Relaxed crystal structures

In5BiSb4 (I-4), relaxed in r2SCAN+rVV10:
{"group": "I-4", "cell": {"a": 10.373, "c": 6.56}, "sites": [["Bi", "2a", 0, 0, 0], ["Sb", "8g", 0.1986, 0.3999, 0.0001], ["In", "2c", 0, 0.5, 0.25], ["In", "8g", 0.2031, 0.8984, 0.2559]]}

InGa4BiSb4 (I-4), relaxed in r2SCAN+rVV10:
{"group": "I-4", "cell": {"a": 9.845, "c": 6.234}, "sites": [["Bi", "2a", 0, 0, 0], ["Sb", "8g", 0.2064, 0.395, 0.9852], ["In", "2c", 0, 0.5, 0.25], ["Ga", "8g", 0.2, 0.8983, 0.2575]]}

InGa3BiSb3 (R3m), relaxed in r2SCAN+rVV10:
{"group": "R3m", "cell": {"a": 8.862, "c": 10.836}, "sites": [["Bi", "3a", 0, 0, 0.992], ["In", "3a", 0, 0, 0.2538], ["Sb", "9b", 0.1721, 0.8279, 0.3365], ["Ga", "9b", 0.8308, 0.1692, 0.9163]]}

In3Sb2As (I-4m2), relaxed in r2SCAN+rVV10:
{"group": "I-4m2", "cell": {"a": 4.51, "c": 19.127}, "sites": [["As", "2a", 0, 0, 0], ["Sb", "4e", 0, 0, 0.3371], ["In", "4f", 0, 0.5, 0.0758], ["In", "2d", 0, 0.5, 0.75]]}
